Relaxed structures from a DFT study of these cases:
- an O vacancy near the interface of amorphous Al2O3 on amorphous InGaZn4O7
- an O vacancy with added 2 H near the interface of amorphous Al2O3 on amorphous InGaZn4O7

They can include metastable forms and reference structures, such as a clean host or a free molecule. Learned potentials proposed many of the starting structures, and made any amorphous part.

A periodic cell (Al52Ga11H2In11O154Zn44, charge +2), relaxed in r2SCAN:
274
Lattice="11 0 0 0 11 0 0 0 25.5228" pbc="T T T"
Al 3.59 1.322 0.032
Zn 3.544 4.389 0.034
O 5.539 3.954 0.137
Zn 0.529 1.336 0.171
Al 10.616 4.586 0.325
Zn 2.272 6.923 0.301
O 8.507 7.614 0.287
Zn 10.51 7.893 0.378
Zn 5.078 8.618 0.379
Ga 6.637 0.47 0.485
In 7.304 5.662 0.482
O 6.979 9.687 0.59
O 3.2 8.81 0.753
Zn 8.583 2.344 1.359
O 2.941 5.588 1.433
O 6.001 7.122 1.465
O 3.929 1.838 1.691
O 10.396 1.635 1.812
O 7.703 4.069 1.977
O 6.846 1.406 2.076
O 10.724 4.537 2.143
O 0.843 7.629 2.073
In 7.727 8.405 2.131
In 5.611 3.16 2.289
Zn 4.402 6.483 2.416
Zn 1.296 5.736 2.568
Zn 2.378 8.911 2.564
O 9.49 9.518 2.835
Zn 10.758 10.99 2.778
O 1.659 10.646 3.043
Ga 3.028 0.926 3.054
Zn 0.341 2.807 3.152
O 4.745 4.796 3.305
O 8.757 6.846 3.379
Zn 10.54 7.957 3.487
In 8.937 4.678 3.594
O 3.717 7.878 3.62
O 6.925 9.562 3.632
Zn 6.265 0.561 3.73
O 4.383 10.864 3.735
O 2.127 2.409 3.783
O 5.234 2.377 4.411
O 1.857 5.459 4.444
Zn 5.173 8.988 4.356
Ga 8.653 10.149 4.503
O 10.252 3.395 4.725
In 3.353 3.808 4.73
O 10.311 0.211 4.778
Zn 5.747 5.573 4.781
O 7.411 4.579 4.977
O 0.76 8.292 4.958
Zn 2.491 7.297 5.072
O 7.654 0.578 5.199
Ga 8.177 7.108 5.202
Zn 0.982 10.293 5.333
O 6.358 7.26 5.37
Zn 4.375 0.623 5.586
O 8.889 8.754 5.687
In 0.356 4.88 5.842
Zn 9.493 1.635 5.897
O 9.627 6.133 5.887
O 2.545 0.29 6.097
O 4.668 4.587 6.132
In 6.458 3.122 6.153
O 5.194 9.743 6.188
O 1.863 3.61 6.655
O 3.315 7.773 6.758
In 10.64 8.004 6.813
Zn 6.692 10.867 6.778
O 5.426 1.459 7.048
Zn 1.606 1.666 6.968
Zn 5.326 7.986 6.987
O 8.206 2.339 7.215
H 9.063 5.21 7.329
Zn 2.963 9.679 7.341
O 0.895 9.625 7.364
O 10.791 1.549 7.547
O 0.809 6.229 7.478
Zn 4.758 5.098 7.988
Zn 2.525 6.874 8.249
O 6.359 4.075 8.282
O 9.082 4.933 8.28
Zn 9.771 2.936 8.472
Ga 2.035 3.862 8.517
O 5.664 6.82 8.456
O 7.155 10.071 8.509
Zn 4.265 1.197 8.569
Zn 0.139 10.906 8.605
Zn 7.022 2.34 8.81
H 7.953 10.558 8.781
O 2.609 2.145 8.884
O 4.001 10.296 8.892
Zn 7.293 5.621 8.961
Zn 10.66 5.805 9.043
In 8.865 8.376 8.997
O 3.191 5.138 9.134
O 0.435 3.994 9.447
O 9.569 10.321 9.708
O 5.711 1.456 9.941
O 2.48 7.744 9.916
O 8.677 2.269 10.091
Zn 5.812 10.37 10.172
O 1.271 10.992 10.211
O 7.664 7.093 10.261
Zn 5.626 7.39 10.318
O 10.553 7.117 10.419
In 2.956 9.662 10.648
Ga 8.7 0.532 10.883
In 2.174 1.738 10.981
Zn 3.537 5.153 11.208
Ga 1.223 7.315 11.166
O 4.91 8.926 11.228
Ga 5.389 2.483 11.418
O 6.603 3.922 11.369
Zn 0.45 4.404 11.43
Zn 10.894 10.065 11.393
O 3.716 3.231 11.521
Ga 8.37 3.521 11.451
O 7.245 10.654 11.452
O 9.559 4.874 11.68
O 3.554 0.365 11.796
Zn 8.957 7.035 11.752
O 5.017 6.225 11.859
O 1.762 5.76 12.066
O 1.285 8.902 12.069
O 9.961 0.545 12.179
O 0.801 2.696 12.227
O 9.428 8.752 12.602
Zn 6.434 5.341 12.804
O 8.434 2.509 13.009
Zn 4.779 7.897 12.959
Zn 7.777 9.68 13.03
O 5.621 1.653 13.153
Ga 10.258 2.039 13.241
Al 4.138 0.523 13.427
O 8.04 6.279 13.524
Zn 9.715 5.347 13.719
Zn 0.025 8.642 13.676
O 3.045 7.53 13.843
Al 2.032 6.071 14.025
Zn 4.322 3.255 14.087
O 0.216 6.696 14.149
O 6.406 8.37 14.063
Ga 7.051 2.377 14.216
Zn 1.648 2.665 14.177
O 2.745 4.418 14.223
O 3.229 1.624 14.346
O 6.208 4.091 14.333
O 4.254 9.959 14.308
O 10.466 3.749 14.35
O 0.24 1.288 14.527
O 7.212 10.708 14.613
O 1.256 9.632 14.847
Al 7.606 7.332 14.939
Al 2.875 8.907 14.93
Al 5.812 9.779 15.248
Al 0.377 10.984 15.608
O 7.786 1.896 15.829
O 9.111 7.802 15.791
O 1.776 6.012 15.922
Al 8.132 0.188 16.018
O 4.327 5.705 15.987
Al 0.137 6.74 15.999
O 9.707 10.409 15.957
Al 10.738 3.768 16.084
Al 2.941 4.455 16.133
Al 5.888 4.798 16.059
O 1.475 3.259 16.24
O 4.607 3.255 16.15
O 6.814 6.393 16.17
O 5.319 0.155 16.546
O 10.092 5.415 16.54
O 3.196 8.398 16.577
O 6.418 8.909 16.675
O 7.374 4.175 16.992
Al 9.728 8.952 16.974
O 0.876 0.518 17.126
Al 4.827 1.783 17.102
O 0.334 8.193 17.053
O 9.835 2.878 17.239
Al 3.522 6.505 17.401
Al 1.598 1.998 17.525
Al 8.564 5.358 17.53
Al 7.937 2.555 17.561
O 7.723 0.007 17.749
Al 6.425 7.457 17.768
Al 1.923 8.647 17.815
O 3.269 1.532 17.918
O 3.04 4.743 17.905
Al 6.068 10.244 17.972
O 6.149 2.331 18.213
O 5.039 6.529 18.405
O 7.791 6.604 18.531
O 2.419 7.194 18.616
O 9.458 9.416 18.667
O 2.22 10.018 18.84
O 1.08 2.943 18.918
O 5.94 8.807 19.045
O 8.774 1.9 19.103
Al 10.19 3.065 19.098
O 9.168 4.572 19.086
Al 8.923 0.133 19.249
Al 3.307 0.346 19.239
O 5.066 0.122 19.318
Al 2.483 4.188 19.455
Al 5.712 3.093 19.724
O 3.905 3.099 20.07
O 6.438 4.687 20.05
O 1.111 5.284 20.06
Al 8.167 5.614 20.133
Al 5.174 5.926 20.061
O 0.703 8.397 20.141
Al 9.977 8.498 20.068
O 10.653 0.23 20.263
Al 1.991 6.954 20.317
Al 1.17 10.129 20.407
O 9.302 6.991 20.465
Al 4.997 8.649 20.541
O 3.548 5.577 20.615
O 7.733 10.789 20.566
Al 6.079 0.334 20.85
O 2.421 0.429 20.785
O 10.508 3.005 20.945
O 3.272 8.339 20.964
O 5.851 2.051 21.147
O 5.829 7.168 21.162
Al 0.554 4.337 21.409
Al 10.721 1.403 21.671
O 9.497 9.168 21.665
O 5.275 9.97 21.656
Al 4.171 2.604 21.811
O 2.168 3.733 22.04
O 8.361 5.512 22.002
O 1.797 6.626 22.126
Al 9.005 7.26 22.191
Al 8.366 10.449 22.243
O 0.933 10.048 22.355
O 9.221 1.081 22.539
Al 3.254 5.331 22.481
Al 2.321 0.303 22.579
Al 2.932 8.067 22.729
O 3.924 1.135 22.784
O 4.652 4.054 22.765
O 6.81 0.296 23.006
O 1.037 1.599 22.957
O 10.778 4.784 22.959
Al 5.925 7.224 23.032
O 7.617 7.874 23.041
O 4.168 6.829 23.135
Al 8.947 4.531 23.296
O 10.4 7.468 23.294
O 7.523 3.342 23.358
Al 10.585 9.292 23.357
Al 5.042 10.551 23.38
Al 7.876 1.63 23.535
O 3.234 9.831 23.488
Al 0.791 6.335 23.644
Al 1.623 3.258 23.775
Al 5.987 4.159 23.895
O 8.922 9.889 23.926
O 2.262 5.087 24.081
O 6.448 5.833 24.084
O 5.737 8.836 24.096
O 1.899 7.855 24.212
Al 7.675 8.818 24.582
O 3.007 2.732 24.768
Al 2.093 9.555 24.997
O 5.028 0.388 25.088
O 0.378 3.176 25.122
O 9.016 4.718 25.081
O 0.266 9.529 25.075
O 8.004 1.454 25.262
O 0.319 6.133 25.426
O 2.143 0.301 25.515

A periodic cell (Al52Ga11H2In11O154Zn44, charge +1, net moment 1 μB), relaxed in r2SCAN:
274
Lattice="11 0 0 0 11 0 0 0 25.5228" pbc="T T T"
Al 3.595 1.34 0.031
Zn 3.546 4.397 0.046
O 5.534 3.954 0.144
Zn 0.529 1.332 0.204
Al 10.625 4.589 0.328
O 8.513 7.653 0.274
Zn 2.231 6.945 0.355
Zn 5.032 8.602 0.351
Ga 6.629 0.487 0.492
Zn 10.501 7.907 0.488
In 7.338 5.72 0.563
O 6.991 9.715 0.579
O 3.164 8.826 0.766
Zn 8.612 2.308 1.383
O 2.959 5.59 1.441
O 5.931 7.168 1.387
O 3.951 1.863 1.684
O 10.408 1.547 1.832
O 7.726 4.022 1.992
O 6.868 1.4 2.085
O 10.77 4.495 2.132
O 0.84 7.593 2.129
In 7.693 8.463 2.135
In 5.654 3.171 2.267
Zn 4.425 6.484 2.42
Zn 1.328 5.688 2.598
Zn 2.373 8.881 2.603
Zn 10.765 10.886 2.805
O 9.566 9.346 2.921
Ga 3.068 0.923 3.048
O 8.239 6.725 3.144
O 1.701 10.645 3.053
Zn 0.35 2.742 3.16
O 4.808 4.793 3.329
In 8.998 4.702 3.555
O 3.765 7.903 3.619
Zn 10.611 7.785 3.672
O 6.981 9.65 3.683
O 4.471 10.943 3.726
Zn 6.401 0.603 3.793
O 2.17 2.411 3.78
O 1.969 5.47 4.449
Zn 5.188 9.052 4.394
O 5.444 2.407 4.508
Ga 8.723 10.057 4.572
O 10.242 3.304 4.723
In 3.379 3.83 4.733
O 10.37 0.118 4.814
Zn 5.679 5.699 4.814
O 10.02 6.216 4.869
Ga 8.112 6.914 5.047
O 0.92 8.389 5.025
O 7.534 4.938 5.139
Zn 2.594 7.301 5.11
O 7.795 0.541 5.333
Zn 1.152 10.35 5.289
O 6.303 7.39 5.378
Zn 4.483 0.799 5.564
O 8.894 8.54 5.665
In 0.375 4.88 5.758
Zn 9.521 1.651 5.86
O 2.663 0.409 6.065
In 6.539 3.308 6.192
O 4.69 4.611 6.157
O 5.061 9.879 6.217
O 1.856 3.615 6.657
O 3.432 7.749 6.79
Zn 6.675 10.883 6.83
Zn 1.594 1.683 6.894
In 10.784 8.14 6.856
H 7.857 8.963 6.927
Zn 5.474 8.088 7.074
O 5.636 1.53 7.19
O 8.395 2.682 7.232
Zn 3.184 9.73 7.264
O 0.779 6.241 7.389
O 1.142 9.671 7.429
O 10.825 1.417 7.528
H 8.732 4.546 7.485
O 7.342 9.27 7.723
O 8.912 5.41 7.915
Zn 4.71 5.13 8.025
Zn 2.512 6.892 8.204
O 6.352 4.139 8.321
Ga 1.989 3.855 8.509
O 5.566 6.836 8.546
Zn 4.287 1.256 8.57
Zn 9.92 2.733 8.574
Zn 0.258 10.855 8.643
Zn 7.024 2.389 8.764
O 2.622 2.174 8.949
Zn 7.251 5.79 8.867
Zn 10.545 5.798 8.88
In 8.966 8.445 9.006
O 4.063 10.357 8.98
O 3.116 5.136 9.161
O 0.316 3.988 9.363
O 9.639 10.324 9.723
O 2.42 7.725 9.892
O 5.737 1.52 9.994
O 8.654 2.241 10.089
O 7.681 7.216 10.236
O 1.273 0.031 10.325
O 10.525 7.007 10.384
Zn 5.645 7.463 10.372
Zn 5.511 10.556 10.535
In 2.874 9.627 10.623
Ga 8.638 0.473 10.795
In 2.24 1.759 11.039
Ga 1.169 7.278 11.133
Zn 3.519 5.197 11.194
O 4.788 8.893 11.323
O 7.231 10.502 11.347
Ga 8.361 3.514 11.441
O 6.613 3.966 11.394
Zn 0.41 4.413 11.374
Ga 5.405 2.559 11.451
Zn 10.857 10.094 11.454
O 3.729 3.278 11.62
O 9.536 4.869 11.695
Zn 8.943 7.019 11.725
O 3.679 0.348 11.754
O 5.012 6.225 11.883
O 1.729 5.749 12.071
O 1.23 8.863 12.052
O 9.805 0.513 12.203
O 0.745 2.691 12.176
O 9.415 8.72 12.617
Zn 6.44 5.366 12.822
O 8.423 2.565 13.039
Zn 4.742 7.854 13.013
Zn 7.784 9.678 13.025
O 5.643 1.647 13.166
Ga 10.223 2.016 13.209
Al 4.153 0.528 13.43
O 8.04 6.279 13.546
Zn 9.704 5.324 13.721
Zn 0.013 8.614 13.682
O 3.007 7.529 13.876
Zn 4.281 3.281 14.048
Al 1.996 6.071 14.04
O 6.382 8.361 14.084
O 3.173 1.649 14.238
Ga 7.038 2.408 14.236
Zn 1.585 2.703 14.171
O 2.707 4.428 14.244
O 0.197 6.684 14.178
O 6.174 4.104 14.342
O 4.233 9.978 14.336
O 10.491 3.744 14.365
O 0.229 1.26 14.474
O 7.205 10.692 14.609
O 1.236 9.627 14.843
Al 2.856 8.915 14.95
Al 7.597 7.334 14.952
Al 5.801 9.773 15.257
Al 0.36 10.986 15.591
O 7.771 1.894 15.836
O 9.096 7.808 15.812
Al 8.113 0.186 16.018
O 4.31 5.7 16
O 1.762 6.013 15.956
Al 0.125 6.74 16.024
O 9.694 10.416 15.959
O 4.571 3.238 16.136
Al 10.73 3.778 16.103
Al 2.929 4.443 16.147
Al 5.87 4.802 16.063
O 6.798 6.397 16.182
O 1.463 3.251 16.253
O 5.316 0.165 16.554
O 10.074 5.418 16.559
O 3.18 8.408 16.594
O 6.407 8.917 16.69
O 7.362 4.175 16.987
Al 9.72 8.963 16.982
O 0.873 0.521 17.102
Al 4.816 1.789 17.115
O 0.324 8.201 17.066
O 9.823 2.877 17.246
Al 3.498 6.498 17.413
Al 1.588 1.994 17.538
Al 8.54 5.365 17.539
Al 7.929 2.557 17.568
O 7.716 0.014 17.754
Al 6.405 7.464 17.78
Al 1.911 8.653 17.838
O 3.26 1.531 17.932
O 3.032 4.733 17.921
Al 6.061 10.255 17.989
O 6.137 2.347 18.215
O 5.021 6.532 18.412
O 7.771 6.61 18.542
O 2.405 7.194 18.628
O 9.454 9.427 18.673
O 2.212 10.032 18.849
O 1.068 2.941 18.926
O 8.762 1.907 19.112
Al 10.179 3.073 19.112
O 9.147 4.575 19.09
O 5.921 8.813 19.053
O 5.069 0.14 19.333
Al 8.918 0.141 19.26
Al 3.308 0.351 19.261
Al 2.477 4.189 19.48
Al 5.704 3.099 19.734
O 3.9 3.099 20.087
O 6.429 4.693 20.053
O 1.099 5.289 20.068
Al 8.157 5.623 20.146
Al 5.164 5.932 20.071
O 0.701 8.407 20.142
Al 9.975 8.505 20.071
O 10.651 0.244 20.266
Al 1.987 6.957 20.333
Al 1.163 10.138 20.427
O 9.302 6.995 20.461
O 3.539 5.578 20.623
Al 4.992 8.651 20.557
O 7.728 10.791 20.567
O 2.418 0.427 20.8
Al 6.083 0.345 20.884
O 10.502 3.021 20.95
O 3.267 8.338 20.974
O 5.858 2.068 21.157
O 5.825 7.169 21.17
Al 0.542 4.355 21.428
Al 10.717 1.418 21.679
O 9.493 9.176 21.658
O 5.263 9.977 21.661
Al 4.184 2.618 21.834
O 2.161 3.748 22.044
O 8.353 5.532 22.008
O 1.795 6.631 22.137
Al 9.003 7.28 22.191
Al 8.37 10.457 22.247
O 0.922 10.057 22.372
O 9.212 1.096 22.532
Al 3.248 5.336 22.501
Al 2.316 0.312 22.597
Al 2.931 8.07 22.745
O 3.925 1.141 22.784
O 4.662 4.072 22.781
O 1.036 1.612 22.949
O 6.805 0.313 22.985
O 10.763 4.8 22.971
O 7.613 7.906 23.03
O 4.172 6.832 23.143
Al 5.933 7.229 23.052
Al 8.929 4.566 23.325
O 10.401 7.478 23.284
O 7.522 3.362 23.364
Al 10.585 9.292 23.389
Al 5.039 10.551 23.389
Al 7.871 1.648 23.535
O 3.229 9.834 23.491
Al 0.786 6.352 23.665
Al 1.617 3.265 23.784
Al 5.997 4.19 23.927
O 8.928 9.908 23.922
O 2.249 5.091 24.089
O 6.477 5.856 24.115
O 5.732 8.855 24.091
O 1.899 7.858 24.222
Al 7.685 8.832 24.591
O 3.01 2.745 24.76
Al 2.082 9.561 25.009
O 5.027 0.401 25.081
O 0.369 3.168 25.119
O 9.016 4.744 25.104
O 0.261 9.522 25.104
O 7.996 1.466 25.258
O 0.311 6.151 25.44
O 2.147 0.318 25.489

A periodic cell (Al52Ga11H2In11O154Zn44, charge +3, net moment 1 μB), relaxed in r2SCAN:
274
Lattice="11 0 0 0 11 0 0 0 25.5228" pbc="T T T"
O 2.149 0.285 0.036
Al 3.592 1.313 0.037
Zn 3.555 4.37 0.027
O 5.544 3.938 0.136
Zn 0.529 1.319 0.156
Zn 2.318 6.882 0.246
Al 10.618 4.579 0.314
O 8.517 7.614 0.305
Zn 10.523 7.883 0.349
Zn 5.087 8.624 0.381
Ga 6.644 0.465 0.481
In 7.311 5.666 0.47
O 6.983 9.682 0.607
O 3.208 8.791 0.749
Zn 8.595 2.333 1.354
O 2.954 5.576 1.43
O 6.02 7.119 1.475
O 3.932 1.839 1.697
O 10.407 1.627 1.824
O 7.703 4.061 1.972
O 6.855 1.397 2.08
O 10.726 4.532 2.137
O 0.849 7.626 2.057
In 7.733 8.405 2.147
In 5.619 3.151 2.27
Zn 4.414 6.478 2.399
Zn 1.301 5.737 2.538
Zn 2.375 8.897 2.543
Zn 10.748 10.989 2.792
O 9.49 9.51 2.889
Ga 3.032 0.917 3.046
Zn 0.354 2.813 3.146
O 1.662 10.632 3.087
O 4.761 4.79 3.299
O 8.784 6.845 3.428
Zn 10.555 7.938 3.454
In 8.938 4.667 3.567
O 3.732 7.876 3.607
Zn 6.299 0.549 3.733
O 6.942 9.537 3.681
O 4.399 10.876 3.745
O 2.133 2.395 3.804
O 5.266 2.38 4.427
O 1.849 5.458 4.434
Zn 5.161 9 4.355
Ga 8.673 10.117 4.563
O 10.257 3.411 4.724
In 3.36 3.82 4.71
O 10.322 0.194 4.81
Zn 5.755 5.58 4.765
O 0.798 8.305 4.912
O 7.451 4.637 5.008
Zn 2.521 7.279 5.046
O 7.667 0.557 5.228
Ga 8.18 7.081 5.241
Zn 1.041 10.31 5.271
O 6.363 7.258 5.389
Zn 4.383 0.678 5.572
In 0.356 4.883 5.842
O 8.88 8.738 5.807
Zn 9.501 1.625 5.909
O 9.645 6.173 5.979
O 2.561 0.288 6.12
In 6.474 3.142 6.15
O 4.67 4.597 6.118
O 5.143 9.73 6.206
O 1.863 3.629 6.662
O 3.311 7.756 6.748
In 10.719 8.003 6.732
Zn 6.657 10.832 6.761
Zn 1.615 1.688 6.944
Zn 5.322 7.953 6.975
O 5.45 1.457 7.058
O 8.228 2.37 7.217
Zn 3.036 9.677 7.311
H 9.05 5.235 7.36
O 0.889 9.6 7.377
O 10.809 1.562 7.55
O 0.804 6.255 7.491
Zn 4.739 5.087 7.978
O 6.34 4.067 8.271
O 9.054 4.963 8.312
Zn 2.53 6.88 8.25
Zn 9.78 2.946 8.478
Ga 2.033 3.863 8.525
O 5.651 6.811 8.467
O 7.208 10.036 8.482
Zn 4.274 1.21 8.572
Zn 0.199 10.934 8.596
H 7.941 10.635 8.706
Zn 7.025 2.343 8.797
O 2.618 2.151 8.887
O 4.018 10.304 8.903
Zn 7.26 5.611 8.973
Zn 10.653 5.803 9.044
O 3.182 5.146 9.134
In 8.813 8.49 9.217
O 0.424 4.005 9.44
O 9.623 10.366 9.7
O 5.733 1.457 9.948
O 2.463 7.757 9.909
O 8.681 2.282 10.096
O 1.288 0.016 10.222
Zn 5.774 10.381 10.186
O 7.645 7.093 10.274
O 10.501 7.211 10.324
Zn 5.573 7.383 10.318
In 2.952 9.664 10.652
Ga 8.693 0.552 10.882
In 2.202 1.755 10.995
Ga 1.178 7.342 11.132
Zn 3.51 5.171 11.215
O 4.896 8.921 11.237
O 6.609 3.955 11.345
Ga 5.402 2.508 11.414
Ga 8.374 3.552 11.447
Zn 0.445 4.395 11.437
Zn 10.932 10.133 11.435
O 7.29 10.551 11.375
O 3.725 3.249 11.51
O 9.562 4.918 11.667
O 3.58 0.367 11.78
Zn 8.94 6.993 11.789
O 5 6.228 11.863
O 1.719 5.786 12.031
O 1.269 8.908 12.062
O 9.919 0.543 12.207
O 0.787 2.688 12.213
O 9.418 8.729 12.578
Zn 6.412 5.345 12.815
O 8.431 2.538 12.998
Zn 4.768 7.898 12.975
Zn 7.773 9.664 13.032
O 5.648 1.644 13.124
Ga 10.248 2.049 13.253
Al 4.16 0.524 13.414
O 8.027 6.266 13.539
Zn 0.002 8.638 13.678
Zn 9.7 5.343 13.76
O 3.027 7.534 13.834
Al 2.012 6.08 14.028
Zn 4.316 3.272 14.09
O 0.199 6.696 14.144
O 6.401 8.366 14.06
Ga 7.049 2.383 14.213
Zn 1.646 2.66 14.183
O 2.728 4.427 14.201
O 3.242 1.639 14.306
O 6.194 4.09 14.328
O 4.251 9.96 14.301
O 10.464 3.741 14.351
O 0.252 1.273 14.506
O 7.207 10.705 14.597
O 1.243 9.626 14.834
Al 2.865 8.91 14.927
Al 7.594 7.334 14.952
Al 5.806 9.78 15.249
Al 0.37 10.978 15.603
O 7.789 1.894 15.816
O 9.113 7.799 15.784
O 1.756 6.006 15.913
O 9.7 10.404 15.945
Al 8.124 0.183 16.009
O 4.315 5.704 15.979
Al 0.122 6.744 16.001
O 4.6 3.254 16.146
Al 10.738 3.767 16.09
Al 2.928 4.461 16.13
Al 5.878 4.796 16.066
O 1.475 3.252 16.232
O 6.798 6.391 16.172
O 5.321 0.154 16.538
O 10.08 5.411 16.529
O 3.19 8.398 16.571
O 6.432 8.909 16.669
O 7.372 4.169 16.984
Al 9.722 8.953 16.975
O 0.872 0.516 17.116
Al 4.826 1.782 17.102
O 0.329 8.195 17.051
O 9.833 2.873 17.237
Al 3.526 6.502 17.407
Al 1.596 1.992 17.524
Al 8.562 5.347 17.534
Al 7.935 2.547 17.559
O 7.723 0.014 17.743
Al 6.426 7.456 17.771
Al 1.92 8.645 17.815
O 3.267 1.527 17.913
O 3.034 4.744 17.899
Al 6.071 10.244 17.971
O 6.147 2.331 18.209
O 5.042 6.521 18.403
O 7.794 6.601 18.527
O 2.42 7.193 18.614
O 9.451 9.415 18.666
O 2.217 10.019 18.835
O 1.077 2.941 18.912
O 5.935 8.804 19.038
O 8.772 1.899 19.104
Al 10.189 3.06 19.1
O 9.17 4.568 19.086
Al 3.307 0.344 19.236
O 5.067 0.121 19.313
Al 8.924 0.133 19.251
Al 2.483 4.185 19.451
Al 5.713 3.092 19.723
O 3.905 3.098 20.067
O 6.441 4.685 20.05
O 1.112 5.279 20.059
Al 8.168 5.611 20.134
Al 5.177 5.924 20.064
O 0.701 8.393 20.134
Al 9.974 8.497 20.067
O 10.652 0.226 20.261
Al 1.989 6.952 20.314
Al 1.17 10.126 20.402
O 9.299 6.99 20.466
Al 4.996 8.648 20.539
O 3.55 5.576 20.615
O 7.732 10.786 20.566
Al 6.078 0.332 20.846
O 2.422 0.428 20.781
O 10.512 3 20.947
O 3.27 8.34 20.961
O 5.85 2.049 21.145
O 5.83 7.169 21.164
Al 0.557 4.332 21.408
Al 10.723 1.396 21.671
O 9.496 9.164 21.668
O 5.275 9.97 21.656
Al 4.171 2.601 21.808
O 2.168 3.729 22.044
O 8.362 5.508 22.003
O 1.796 6.622 22.125
Al 9.003 7.257 22.193
Al 8.363 10.446 22.244
O 0.938 10.04 22.349
O 9.223 1.075 22.54
Al 3.256 5.33 22.48
Al 2.325 0.296 22.572
Al 2.928 8.07 22.723
O 3.926 1.132 22.785
O 4.652 4.05 22.766
O 6.811 0.295 23.011
O 1.039 1.587 22.963
O 10.781 4.78 22.959
Al 5.924 7.224 23.034
O 4.165 6.833 23.138
O 7.62 7.863 23.054
Al 8.95 4.524 23.291
O 10.397 7.467 23.302
O 7.526 3.337 23.359
Al 10.585 9.294 23.351
Al 5.045 10.553 23.379
Al 7.88 1.626 23.535
O 3.234 9.832 23.494
Al 0.785 6.33 23.635
Al 1.623 3.248 23.774
Al 5.99 4.152 23.89
O 8.922 9.887 23.929
O 2.271 5.085 24.087
O 6.437 5.829 24.088
O 5.745 8.839 24.101
O 1.893 7.857 24.206
Al 7.679 8.815 24.588
O 3 2.717 24.773
Al 2.096 9.549 25
O 5.031 0.383 25.095
O 0.373 3.162 25.12
O 9.017 4.716 25.078
O 0.269 9.537 25.071
O 8.011 1.449 25.263
O 0.33 6.122 25.423
